Relaxed point defects in BaPb2Ti2O7 (Imm2)

Each is one defect in a periodic cell, named by the atoms that it adds and removes. Nearby atoms may have rearranged, and its site needn't be the most stable one. Unless it was free, the lattice is the bulk crystal's, which may come from another functional.

Ba in place of one O atom (Ba10O62Pb18Ti18, charge +2), loosely relaxed in r2SCAN:
108
Lattice="-11.7122 0 0 0 0 -12.4728 -5.8561 -10.4838 -6.2364" pbc="T T T"
O -5.867 -8.511 -16.868
O -13.644 -8.436 -16.88
O -9.8 -8.442 -16.86
Ba -15.629 -10.459 -16.704
Ba -7.8 -10.458 -16.702
O -5.835 -6.517 -15.113
O -13.602 -6.515 -14.893
O -11.718 -8.521 -14.811
O -15.591 -8.398 -14.839
O -7.832 -8.382 -14.83
O -9.892 -6.498 -14.847
O -5.857 -10.402 -14.718
Ti -13.622 -8.392 -14.601
Ti -5.857 -8.42 -14.639
Ti -9.794 -8.349 -14.62
Pb -13.574 -3.866 -14.31
Pb -9.849 -3.875 -14.313
O -13.682 -8.429 -12.753
O -9.74 -8.42 -12.766
O -5.853 -8.367 -12.803
O -11.708 -3.919 -12.835
O -8.085 -3.874 -12.702
O -3.643 -3.872 -12.724
O -5.864 -2.084 -12.65
O -9.807 -1.917 -12.746
O -1.911 -1.921 -12.739
Ba -15.646 -10.425 -12.599
Ba -11.702 -10.373 -12.647
Ba -7.782 -10.42 -12.602
Ti -7.859 -1.999 -12.472
Ti -3.86 -2.001 -12.465
Ti -11.712 -1.969 -12.415
Pb -7.919 -6.777 -12.348
Pb -3.817 -6.773 -12.343
Pb -11.708 -6.501 -12.196
Pb -5.867 -4.447 -11.8
O -5.839 -6.659 -10.658
O -13.67 -6.571 -10.677
O -9.783 -6.564 -10.708
O -15.586 -8.529 -10.632
O -11.713 -8.467 -10.637
O -7.838 -8.512 -10.638
O -11.71 -2.065 -10.579
O -7.94 -2.012 -10.648
O -3.777 -2.023 -10.642
O -5.86 -10.444 -10.539
Ba -5.859 -0.096 -10.458
Ti -13.638 -8.462 -10.405
Ti -9.78 -8.45 -10.386
Ti -5.859 -8.486 -10.323
Pb -13.804 -3.786 -10.25
Pb -9.601 -3.793 -10.247
Pb -5.84 -4.494 -9.032
O -13.693 -8.49 -8.569
O -9.751 -8.485 -8.564
O -5.866 -8.442 -8.472
O -8.113 -3.869 -8.469
O -3.578 -3.877 -8.488
O -5.856 -2.106 -8.49
O -9.801 -1.914 -8.492
O -1.905 -1.921 -8.497
O -7.803 -0.013 -8.495
O -3.908 -0.028 -8.497
Ba -15.658 -10.481 -8.382
Ba -11.711 -10.471 -8.361
Ba -7.782 -10.48 -8.381
Ti -11.709 -1.965 -8.26
Ti -3.891 -1.938 -8.253
Pb -15.405 -6.725 -8.183
Pb -11.681 -6.581 -8.18
Ti -7.818 -1.946 -8.242
Pb -7.917 -6.705 -8.075
O -11.707 -3.962 -8.108
O -13.594 -6.502 -6.646
O -9.822 -6.508 -6.601
O -11.718 -8.47 -6.496
O -15.611 -8.381 -6.456
O -9.789 -10.455 -6.374
O -5.857 -10.477 -6.37
O -13.668 -10.437 -6.386
O -7.853 -8.471 -6.449
Pb -13.546 -3.987 -6.392
Pb -9.885 -3.985 -6.372
O -11.711 -1.859 -6.429
O -7.759 -1.906 -6.41
O -3.947 -1.913 -6.414
Ti -13.623 -8.485 -6.223
Ti -9.795 -8.489 -6.206
Ti -5.856 -8.401 -6.23
O -6.027 -6.518 -6.245
Pb -5.846 -4.016 -6.056
O -11.706 -3.928 -4.621
O -7.434 -3.734 -4.451
O -4.252 -3.744 -4.446
O -9.791 -1.955 -4.393
O -1.918 -1.958 -4.401
O -7.66 -0.047 -4.363
O -4.039 -0.041 -4.365
Ti -11.713 -2.077 -4.229
Ti -3.69 -1.952 -4.246
Ti -8.017 -1.949 -4.238
Pb -7.723 -6.638 -4.105
Pb -3.853 -6.636 -4.027
Pb -11.705 -6.495 -3.993
Ba -5.848 -3.888 -2.364
O -11.718 -2.07 -2.398
O -7.776 -1.953 -2.395
O -3.938 -1.95 -2.405

Ba in place of one O atom (Ba10O62Pb18Ti18, charge +4), loosely relaxed in r2SCAN:
108
Lattice="-11.7122 0 0 0 0 -12.4728 -5.8561 -10.4838 -6.2364" pbc="T T T"
O -13.695 -8.407 -16.862
O -9.794 -8.432 -16.93
O -5.852 -8.378 -16.818
Ba -11.744 -10.479 -16.634
Ba -7.836 -10.422 -16.626
O -13.599 -6.504 -14.879
O -15.669 -8.296 -14.819
O -9.72 -10.445 -14.654
O -11.754 -8.548 -14.729
O -7.77 -8.227 -14.745
O -10.038 -6.555 -14.714
Ba -7.784 -5.426 -14.745
O -5.844 -10.442 -14.649
Ti -5.841 -8.657 -14.597
Ti -13.625 -8.382 -14.49
Ti -9.736 -8.405 -14.471
Pb -13.612 -3.962 -14.283
Pb -5.224 -3.665 -14.308
Pb -10.276 -3.619 -14.301
O -5.818 -8.343 -12.789
O -13.705 -8.39 -12.67
O -11.862 -3.876 -12.696
O -3.674 -3.878 -12.685
O -5.801 -2.117 -12.694
O -9.768 -8.442 -12.645
O -9.794 -2.035 -12.639
Ba -11.738 -10.462 -12.522
Ba -7.789 -10.456 -12.518
O -7.88 -4.027 -12.522
Ti -7.787 -2.235 -12.457
O -1.937 -1.854 -12.546
Ti -11.758 -1.959 -12.256
Ti -3.824 -1.965 -12.288
Pb -3.888 -6.674 -12.11
Pb -11.611 -6.605 -12.126
Pb -7.747 -6.733 -11.842
O -15.605 -8.496 -10.568
O -11.719 -8.472 -10.552
O -13.699 -6.551 -10.57
O -7.799 -2.037 -10.617
O -17.531 -10.476 -10.539
O -9.775 -10.482 -10.537
O -7.786 -8.553 -10.491
O -9.717 -6.595 -10.521
O -5.857 -6.613 -10.479
O -11.718 -1.996 -10.465
O -3.895 -1.978 -10.499
Ba -9.689 -0.031 -10.437
Ti -9.792 -8.558 -10.28
Ti -13.654 -8.474 -10.29
Ti -5.797 -8.555 -10.222
Pb -9.609 -3.881 -10.175
Pb -13.713 -3.964 -10.092
Pb -5.826 -3.887 -10.072
O -7.779 -3.997 -8.648
O -9.791 -8.593 -8.467
O -13.687 -8.46 -8.467
O -11.805 -4.006 -8.481
O -3.856 -3.925 -8.54
O -9.767 -2.082 -8.504
O -5.851 -2.012 -8.488
O -5.8 -8.603 -8.419
O -1.934 -1.972 -8.447
O -7.873 -0.025 -8.413
Pb -7.798 -6.554 -8.302
Ti -11.711 -2.176 -8.26
Ti -7.799 -1.991 -8.268
Ti -3.87 -1.983 -8.245
Pb -11.725 -6.553 -8.076
Pb -3.852 -6.549 -8.062
O -9.598 -6.585 -6.609
O -6.047 -6.589 -6.559
O -11.724 -8.43 -6.471
O -13.706 -6.477 -6.546
O -7.81 -2.06 -6.451
O -13.649 -10.413 -6.361
O -7.811 -8.61 -6.388
O -15.617 -8.414 -6.396
O -11.661 -2.015 -6.416
O -3.926 -1.972 -6.405
Ti -9.837 -8.578 -6.305
Ti -13.64 -8.533 -6.259
Ba -9.721 -0.004 -6.258
Ti -5.786 -8.54 -6.236
Pb -13.639 -3.977 -6.032
Pb -9.734 -3.824 -6.02
Pb -5.836 -3.848 -6.027
Pb -7.874 -6.803 -5.014
O -7.786 -3.971 -4.482
O -3.867 -3.919 -4.488
O -11.718 -3.932 -4.442
O -5.851 -2.035 -4.355
O -1.939 -1.949 -4.399
O -9.739 -2.037 -4.346
Ti -3.859 -2.03 -4.266
Ti -11.729 -2.033 -4.235
O -7.8 -0.016 -4.222
Pb -15.347 -6.709 -4.131
Ti -7.788 -2.083 -4.075
Pb -11.659 -6.606 -3.932
O -11.74 -2.009 -2.338
O -3.865 -2.03 -2.341
O -7.79 -2.175 -2.24
Ba -9.716 -0.068 -2.108
Ba -5.883 -0.08 -2.139
Ba -1.943 -0.065 -2.13
O -3.974 -0.033 -0.106
O -11.65 -0.005 -0.045

Ba in place of one O atom (Ba10O62Pb18Ti18, charge -2), loosely relaxed in r2SCAN:
108
Lattice="-11.7122 0 0 0 0 -12.4728 -5.8561 -10.4838 -6.2364" pbc="T T T"
O -13.588 -8.507 -16.878
O -9.862 -8.535 -16.85
Ba -7.818 -10.471 -16.752
O -5.786 -8.489 -16.801
Pb -7.744 -6.242 -16.183
O -15.583 -8.469 -14.839
O -11.682 -8.52 -14.792
O -7.752 -8.431 -14.807
O -13.575 -6.546 -14.822
O -9.752 -6.532 -14.807
O -17.536 -10.483 -14.741
O -9.698 -10.48 -14.732
Ti -5.808 -8.676 -14.696
Pb -5.519 -4.465 -14.74
Ti -13.649 -8.456 -14.61
Ti -9.772 -8.525 -14.61
Pb -9.81 -3.809 -14.387
Pb -13.677 -3.963 -14.31
O -5.805 -8.402 -12.866
O -13.659 -8.5 -12.769
O -9.739 -8.525 -12.774
Ba -7.813 -6.566 -12.755
O -11.748 -3.925 -12.797
O -8.158 -3.938 -12.708
O -5.827 -2.081 -12.653
O -9.84 -1.965 -12.696
O -1.933 -1.898 -12.728
Ti -7.706 -2.039 -12.626
O -3.576 -3.942 -12.498
Ti -3.859 -2.079 -12.486
Ti -11.746 -2.011 -12.45
Pb -3.867 -6.628 -12.365
Pb -11.795 -6.646 -12.299
O -13.663 -6.562 -10.766
O -9.96 -6.624 -10.77
O -15.6 -8.56 -10.704
O -11.753 -8.579 -10.703
O -5.678 -6.582 -10.714
Pb -9.54 -3.752 -10.67
O -7.823 -2.097 -10.697
O -7.803 -8.406 -10.627
O -11.737 -2.037 -10.604
O -3.873 -1.961 -10.641
Ba -9.687 -0.045 -10.536
Ba -5.869 -0.039 -10.503
Ti -13.676 -8.506 -10.41
Ti -9.808 -8.49 -10.425
Ti -5.801 -8.445 -10.39
Pb -13.764 -3.995 -10.262
Pb -5.788 -3.731 -10.258
Pb -7.843 -6.1 -9.601
O -3.87 -3.934 -8.701
O -13.682 -8.502 -8.594
O -9.846 -8.5 -8.614
O -5.751 -8.474 -8.586
O -5.802 -1.951 -8.571
O -1.933 -1.968 -8.563
O -7.613 -3.852 -8.542
O -9.765 -2.056 -8.545
O -7.807 -0.013 -8.525
Ba -15.622 -10.48 -8.393
Ba -7.799 -10.353 -8.375
O -11.875 -4.034 -8.428
Ti -11.713 -2.226 -8.388
Ti -7.829 -2.028 -8.308
Ti -3.863 -2.026 -8.338
Pb -11.692 -6.6 -8.166
Pb -3.886 -6.627 -8.067
Pb -7.83 -6.059 -6.724
O -13.578 -6.596 -6.613
O -15.559 -8.592 -6.469
O -11.747 -8.643 -6.503
O -11.737 -2.046 -6.516
O -7.808 -1.962 -6.473
O -3.886 -2.042 -6.501
O -9.74 -10.461 -6.406
O -5.874 -10.443 -6.361
O -7.802 -8.393 -6.394
O -10.141 -6.62 -6.424
O -5.535 -6.602 -6.417
Ba -9.758 -0.014 -6.358
Ba -5.863 -0.005 -6.372
Ba -1.941 -0.018 -6.346
Ti -13.624 -8.458 -6.228
Ti -9.815 -8.518 -6.204
Ti -5.783 -8.477 -6.161
Pb -13.549 -3.889 -6.054
Pb -9.852 -3.745 -5.987
Pb -5.797 -3.712 -6.03
O -11.729 -3.929 -4.504
O -7.861 -3.82 -4.457
O -1.984 -2.069 -4.424
O -9.806 -1.97 -4.401
O -5.873 -1.905 -4.39
O -0.057 -0.017 -4.366
O -4.139 -3.918 -4.314
O -7.843 -0.003 -4.327
O -3.869 -0.03 -4.342
Ti -11.75 -1.967 -4.139
Ti -7.803 -1.992 -4.117
Ti -3.894 -1.981 -4.089
Pb -11.573 -6.596 -3.983
Pb -3.804 -6.458 -3.893
O -11.749 -1.969 -2.332
O -7.88 -1.978 -2.272
O -3.825 -1.972 -2.277
Ba -5.85 -0.036 -2.173
O -7.797 -0.096 -0.175

Ba in place of one O atom (Ba10O62Pb18Ti18, charge -4), loosely relaxed in r2SCAN:
108
Lattice="-11.7122 0 0 0 0 -12.4728 -5.8561 -10.4838 -6.2364" pbc="T T T"
O -13.563 -8.522 -16.899
O -9.879 -8.537 -16.857
O -5.796 -8.489 -16.823
Pb -11.635 -6.636 -16.404
Pb -7.884 -6.336 -16.233
O -5.841 -10.45 -14.775
O -11.706 -8.554 -14.813
O -15.58 -8.469 -14.83
O -7.804 -8.472 -14.8
O -13.566 -6.556 -14.816
Pb -5.753 -4.91 -14.784
Ti -5.822 -8.619 -14.701
O -9.848 -6.576 -14.735
Ti -9.796 -8.565 -14.588
Ti -13.645 -8.481 -14.56
Pb -13.697 -3.945 -14.362
Pb -9.779 -3.79 -14.402
O -5.824 -8.4 -12.866
O -9.776 -8.581 -12.758
O -11.751 -3.905 -12.797
O -13.617 -8.514 -12.737
Ba -7.921 -6.571 -12.731
O -8.213 -3.917 -12.675
O -5.83 -2.089 -12.673
O -9.837 -1.918 -12.713
O -1.932 -1.873 -12.723
Ba -15.615 -10.461 -12.587
Ba -7.773 -10.474 -12.593
Ti -7.719 -2.064 -12.628
Pb -4.064 -6.466 -12.534
O -3.54 -3.947 -12.535
Ti -3.867 -2.099 -12.535
Ti -11.739 -2.008 -12.491
Pb -11.809 -6.625 -12.281
O -5.67 -6.565 -10.757
O -15.567 -8.552 -10.653
O -11.739 -8.636 -10.7
O -10.006 -6.631 -10.737
O -7.82 -2.07 -10.714
O -3.902 -1.989 -10.68
O -5.864 -10.415 -10.608
O -7.807 -8.392 -10.616
O -13.503 -6.556 -10.627
Pb -9.581 -3.695 -10.565
O -11.717 -1.989 -10.638
Ba -5.872 -0.057 -10.516
Ba -9.684 -0.024 -10.54
Ba -1.978 -0.001 -10.529
Ti -9.832 -8.51 -10.417
Ti -13.676 -8.44 -10.413
Ti -5.777 -8.441 -10.398
Pb -13.724 -3.965 -10.279
Pb -5.763 -3.713 -10.267
Pb -7.848 -6.108 -9.66
O -3.847 -3.951 -8.728
O -13.652 -8.517 -8.587
O -9.85 -8.513 -8.604
O -5.757 -8.448 -8.59
O -11.78 -3.982 -8.575
O -7.769 -3.848 -8.595
O -9.758 -1.983 -8.578
O -5.824 -1.988 -8.579
O -1.935 -1.97 -8.593
O -7.801 -0.009 -8.494
O -3.879 -0.032 -8.51
Ba -15.606 -10.451 -8.401
Ba -7.793 -10.337 -8.384
Ti -11.694 -2.171 -8.404
Ti -3.865 -2.058 -8.298
Ti -7.809 -2.043 -8.254
Pb -11.697 -6.581 -8.18
Pb -3.87 -6.593 -8.105
Pb -7.812 -6.033 -6.843
O -13.605 -6.586 -6.631
O -15.553 -8.6 -6.465
O -11.737 -8.615 -6.519
O -10.097 -6.608 -6.46
O -5.507 -6.611 -6.47
O -11.705 -1.996 -6.547
O -3.823 -2.004 -6.501
O -9.742 -10.45 -6.42
O -5.885 -10.416 -6.389
O -7.799 -8.367 -6.393
O -7.863 -1.977 -6.438
Ti -13.622 -8.475 -6.251
Ba -5.853 -0.09 -6.328
Ti -9.821 -8.503 -6.22
Ti -5.787 -8.483 -6.183
Pb -13.572 -3.882 -6.042
Pb -9.863 -3.738 -5.952
Pb -5.754 -4.13 -5.415
O -11.76 -3.863 -4.451
O -3.533 -3.841 -4.455
O -8.096 -3.818 -4.371
O -9.821 -1.888 -4.399
O -1.902 -1.846 -4.409
O -5.819 -2.007 -4.308
O -7.804 -0.047 -4.319
O -3.868 -0.023 -4.336
Ti -7.816 -1.98 -4.114
Ti -3.828 -1.985 -4.088
Ti -11.742 -1.931 -4.12
Pb -3.775 -6.505 -3.986
O -7.902 -1.977 -2.264
O -3.774 -1.986 -2.272
O -11.735 -1.924 -2.305
Ba -5.847 -0.058 -2.174
O -7.778 -0.074 -0.187

Ba in place of one O atom (Ba10O62Pb18Ti18, charge +3, atomic moments summing to 0.6 μB), loosely relaxed in r2SCAN:
108
Lattice="-11.7122 0 0 0 0 -12.4728 -5.8561 -10.4838 -6.2364" pbc="T T T"
O -5.874 -8.482 -16.883
O -13.647 -8.439 -16.876
O -9.797 -8.445 -16.854
Ba -15.631 -10.461 -16.706
Ba -7.798 -10.462 -16.703
O -5.837 -6.524 -15.055
O -13.608 -6.52 -14.894
O -9.884 -6.499 -14.851
O -11.719 -8.52 -14.799
O -15.594 -8.415 -14.844
O -7.831 -8.396 -14.836
Ba -5.855 -3.907 -14.793
O -5.858 -10.418 -14.725
Ti -13.625 -8.391 -14.589
Ti -5.855 -8.429 -14.618
Ti -9.79 -8.341 -14.609
Pb -13.58 -3.876 -14.316
Pb -9.846 -3.884 -14.328
O -9.732 -8.417 -12.759
O -5.854 -8.398 -12.793
O -11.708 -3.932 -12.843
O -7.985 -3.88 -12.771
O -3.739 -3.881 -12.776
O -1.916 -1.954 -12.752
O -9.8 -1.948 -12.759
O -13.693 -8.425 -12.743
Ba -15.642 -10.427 -12.597
Ba -11.7 -10.372 -12.65
Ba -7.787 -10.422 -12.6
O -5.862 -2.042 -12.648
Ti -7.873 -1.98 -12.505
Ti -3.844 -1.976 -12.498
Ti -11.71 -1.973 -12.426
Pb -7.892 -6.751 -12.319
Pb -3.837 -6.749 -12.313
Pb -11.702 -6.483 -12.208
Pb -5.862 -4.251 -11.677
O -13.684 -6.565 -10.691
O -9.769 -6.559 -10.721
O -5.846 -6.638 -10.718
O -3.786 -2.051 -10.67
O -7.93 -2.041 -10.676
O -15.592 -8.52 -10.637
O -11.713 -8.46 -10.641
O -7.835 -8.506 -10.645
O -11.709 -2.074 -10.588
O -5.861 -10.443 -10.539
Ba -5.858 -0.098 -10.459
Ti -13.635 -8.455 -10.432
Ti -9.779 -8.445 -10.411
Ti -5.859 -8.481 -10.338
Pb -13.788 -3.777 -10.233
Pb -9.627 -3.782 -10.218
Pb -5.837 -4.533 -8.902
O -13.699 -8.478 -8.585
O -9.743 -8.472 -8.58
O -5.869 -8.432 -8.491
O -8.092 -3.882 -8.466
O -3.597 -3.894 -8.475
O -5.855 -2.139 -8.518
O -9.794 -1.935 -8.501
O -1.911 -1.945 -8.503
O -7.798 -0.024 -8.493
O -3.914 -0.046 -8.495
Ba -15.665 -10.475 -8.391
Ba -11.711 -10.454 -8.373
Ba -7.771 -10.475 -8.387
Ti -11.71 -1.961 -8.26
Pb -15.354 -6.754 -8.194
Pb -11.685 -6.584 -8.182
Ti -7.811 -1.951 -8.237
Ti -3.897 -1.94 -8.245
Pb -7.984 -6.74 -8.092
O -11.703 -3.966 -8.117
O -13.586 -6.511 -6.646
O -9.834 -6.519 -6.6
O -11.718 -8.484 -6.491
O -7.855 -8.467 -6.455
O -15.609 -8.388 -6.462
O -9.775 -10.457 -6.378
O -13.679 -10.437 -6.391
Pb -13.546 -3.987 -6.394
Pb -9.893 -3.985 -6.365
O -11.711 -1.866 -6.433
O -7.737 -1.917 -6.41
O -3.968 -1.925 -6.41
O -6.013 -6.507 -6.298
Ti -13.621 -8.488 -6.214
Ti -9.797 -8.489 -6.193
Ti -5.849 -8.373 -6.247
Pb -5.844 -4 -5.995
O -11.705 -3.93 -4.631
O -7.385 -3.711 -4.429
O -4.304 -3.721 -4.418
O -9.786 -1.964 -4.397
O -1.925 -1.968 -4.4
O -7.666 -0.041 -4.373
O -4.037 -0.037 -4.369
Ti -11.714 -2.078 -4.23
Ti -8.012 -1.932 -4.229
Ti -3.697 -1.934 -4.23
Pb -7.717 -6.662 -4.084
Pb -3.854 -6.647 -3.999
Pb -11.71 -6.502 -3.992
O -11.717 -2.081 -2.401
O -7.772 -1.933 -2.392
O -3.938 -1.932 -2.392
O -11.712 -0.015 -0.138

Ba in place of one O atom (Ba10O62Pb18Ti18, charge -1, atomic moments summing to 0.6 μB), loosely relaxed in r2SCAN:
108
Lattice="-11.7122 0 0 0 0 -12.4728 -5.8561 -10.4838 -6.2364" pbc="T T T"
O -13.598 -8.511 -16.871
O -9.858 -8.542 -16.864
Ba -7.83 -10.474 -16.754
O -5.797 -8.502 -16.798
Pb -7.671 -6.201 -16.047
O -15.604 -8.475 -14.837
O -11.704 -8.512 -14.799
O -7.755 -8.436 -14.797
O -9.774 -6.551 -14.85
O -13.642 -6.536 -14.835
Ti -5.81 -8.693 -14.681
Ti -9.775 -8.502 -14.619
Ti -13.66 -8.443 -14.619
Pb -5.505 -4.148 -14.649
Pb -9.784 -3.818 -14.387
Pb -13.586 -3.938 -14.336
O -5.806 -8.418 -12.851
O -13.676 -8.482 -12.773
O -9.746 -8.513 -12.787
O -11.724 -3.937 -12.81
O -3.794 -3.947 -12.832
Ba -7.81 -6.574 -12.693
O -8.13 -3.949 -12.713
O -5.847 -2.06 -12.689
O -9.832 -1.973 -12.697
O -1.94 -1.975 -12.734
Ba -11.728 -10.468 -12.617
Ti -7.723 -2.023 -12.61
Ti -3.867 -2.046 -12.539
Pb -3.86 -6.65 -12.351
Ti -11.734 -2.011 -12.445
Pb -11.788 -6.635 -12.293
O -13.662 -6.563 -10.764
O -9.939 -6.616 -10.775
O -11.751 -8.568 -10.693
O -15.599 -8.542 -10.71
O -5.703 -6.577 -10.691
Pb -9.52 -3.785 -10.661
O -7.822 -2.098 -10.695
O -3.881 -2.039 -10.692
O -7.794 -8.423 -10.613
O -11.742 -2.045 -10.603
Ba -9.688 -0.053 -10.521
Ba -5.876 -0.046 -10.498
Ti -13.676 -8.495 -10.408
Ti -9.806 -8.482 -10.422
Ti -5.803 -8.447 -10.388
Pb -5.746 -3.738 -10.251
Pb -13.712 -3.969 -10.188
Pb -7.822 -6.128 -9.455
O -3.858 -3.93 -8.674
O -13.689 -8.49 -8.592
O -9.839 -8.485 -8.606
O -5.747 -8.477 -8.581
O -5.798 -1.958 -8.578
O -1.941 -1.961 -8.571
O -11.937 -4.033 -8.473
O -7.594 -3.858 -8.549
O -9.77 -2.093 -8.541
O -11.683 -0.021 -8.5
O -7.821 -0.024 -8.517
O -3.856 -0.005 -8.512
Ba -7.794 -10.355 -8.385
Ti -11.702 -2.21 -8.388
Ti -7.813 -2.042 -8.308
Ti -3.861 -2.012 -8.325
Pb -11.708 -6.619 -8.162
Pb -3.898 -6.627 -8.069
O -13.583 -6.599 -6.597
Pb -7.848 -6.101 -6.55
O -11.756 -8.664 -6.499
O -15.569 -8.607 -6.463
O -11.718 -2.061 -6.523
O -7.802 -1.988 -6.469
O -3.897 -2.031 -6.488
O -5.889 -10.469 -6.365
O -7.813 -8.416 -6.4
O -10.163 -6.639 -6.409
O -5.535 -6.616 -6.4
Ba -9.74 -0.016 -6.355
Ba -1.935 -0.008 -6.349
Ti -13.641 -8.463 -6.217
Ti -9.836 -8.526 -6.212
Ti -5.782 -8.487 -6.158
Pb -13.564 -3.915 -6.04
Pb -9.868 -3.726 -6.001
Pb -5.761 -3.701 -6.035
O -11.737 -3.934 -4.519
O -7.757 -3.841 -4.418
O -9.785 -2.006 -4.411
O -1.96 -2.033 -4.434
O -5.851 -1.907 -4.414
O -3.865 -0.003 -4.369
O -0.025 -0.023 -4.366
O -4.06 -3.892 -4.326
O -7.838 -0.005 -4.327
Ti -11.741 -1.965 -4.147
Ti -7.788 -1.997 -4.133
Ti -3.867 -1.952 -4.129
Pb -11.602 -6.604 -4.001
Pb -3.876 -6.445 -3.899
O -11.743 -1.98 -2.34
O -7.867 -1.991 -2.284
O -3.835 -1.926 -2.313
Ba -9.761 -0.004 -2.166
Ba -5.864 -0.021 -2.195
O -7.813 -0.092 -0.176
O -3.886 -0.012 -0.184

Ti in place of one O atom (Ba9O62Pb18Ti19, charge +2), loosely relaxed in r2SCAN:
108
Lattice="-11.7122 0 0 0 0 -12.4728 -5.8561 -10.4838 -6.2364" pbc="T T T"
O -13.664 -8.435 -16.857
O -9.763 -8.435 -16.857
O -5.86 -8.412 -16.883
Ba -15.634 -10.42 -16.674
Ba -11.713 -10.425 -16.665
Ba -7.794 -10.423 -16.675
O -5.855 -6.528 -14.974
O -13.638 -6.474 -14.859
O -9.789 -6.477 -14.856
O -15.615 -8.408 -14.761
O -7.811 -8.406 -14.763
O -13.675 -10.47 -14.671
O -9.749 -10.471 -14.672
O -5.857 -10.419 -14.682
O -11.713 -8.446 -14.745
Ti -5.854 -8.408 -14.534
Ti -13.658 -8.339 -14.533
Ti -9.763 -8.337 -14.533
Pb -13.649 -3.881 -14.23
Pb -9.777 -3.88 -14.22
Pb -5.856 -4.464 -13.324
O -11.71 -3.922 -12.774
O -13.664 -8.387 -12.7
O -9.757 -8.389 -12.699
O -5.856 -8.369 -12.688
O -9.788 -1.921 -12.696
O -1.924 -1.923 -12.684
Ba -15.645 -10.42 -12.591
Ba -11.715 -10.38 -12.627
Ba -7.777 -10.419 -12.593
O -3.612 -3.873 -12.561
O -8.123 -3.882 -12.512
O -5.863 -2.116 -12.41
Ti -11.714 -2.003 -12.378
Ti -7.817 -1.987 -12.283
Ti -3.897 -1.991 -12.288
Pb -11.719 -6.564 -12.176
Pb -7.796 -6.658 -12.129
Pb -3.924 -6.659 -12.121
O -15.607 -8.544 -10.572
O -11.711 -8.483 -10.597
O -7.815 -8.541 -10.57
O -13.663 -6.548 -10.587
O -9.756 -6.546 -10.597
O -11.711 -2.042 -10.541
O -3.802 -1.962 -10.49
O -7.914 -1.944 -10.487
O -5.848 -6.634 -10.395
Ti -5.861 -8.498 -10.28
Ti -13.656 -8.429 -10.334
Ti -9.774 -8.427 -10.334
Pb -9.651 -3.891 -10.161
Pb -13.747 -3.884 -10.125
Pb -5.845 -4.001 -10.029
O -7.835 -3.925 -8.628
O -3.862 -3.927 -8.598
O -5.854 -1.993 -8.553
O -5.859 -8.613 -8.466
O -13.665 -8.513 -8.525
O -9.761 -8.511 -8.525
O -1.941 -1.986 -8.456
O -9.771 -1.992 -8.447
Ti -11.71 -1.994 -8.305
Ti -7.811 -1.93 -8.302
Ti -3.903 -1.926 -8.297
O -11.732 -3.965 -8.247
Pb -11.717 -6.61 -8.12
Pb -7.817 -6.625 -8.081
Pb -3.895 -6.623 -8.081
O -13.623 -6.53 -6.564
O -9.807 -6.528 -6.563
O -5.858 -6.543 -6.608
O -15.601 -8.471 -6.454
O -7.828 -8.469 -6.455
O -11.71 -1.947 -6.451
O -11.714 -8.49 -6.444
Pb -5.851 -3.961 -6.427
O -7.731 -1.976 -6.429
O -3.981 -1.97 -6.426
O -5.858 -10.468 -6.337
Pb -13.488 -3.912 -6.261
Pb -9.942 -3.91 -6.262
Ti -5.857 -8.479 -6.242
Ti -13.656 -8.424 -6.204
Ti -9.773 -8.419 -6.205
O -11.709 -4.011 -4.702
O -7.254 -3.909 -4.495
O -4.446 -3.92 -4.49
O -9.748 -2.119 -4.396
O -1.961 -2.12 -4.404
Ti -7.904 -1.902 -4.386
Ti -3.81 -1.892 -4.382
O -7.765 -0.035 -4.355
O -3.944 -0.03 -4.352
O -11.707 -0.083 -4.309
Ti -11.715 -2.034 -4.186
Pb -7.763 -6.559 -3.952
Pb -3.942 -6.556 -3.951
Pb -11.71 -6.504 -3.959
Ti -5.85 -3.364 -3.357
O -7.377 -2.174 -2.609
O -4.328 -2.166 -2.607
O -11.716 -2.086 -2.369
Ba -9.747 -0.049 -2.12
Ba -5.858 -0.03 -2.1
Ba -1.968 -0.048 -2.115
O -3.927 -0.05 -0.129
O -7.788 -0.048 -0.13
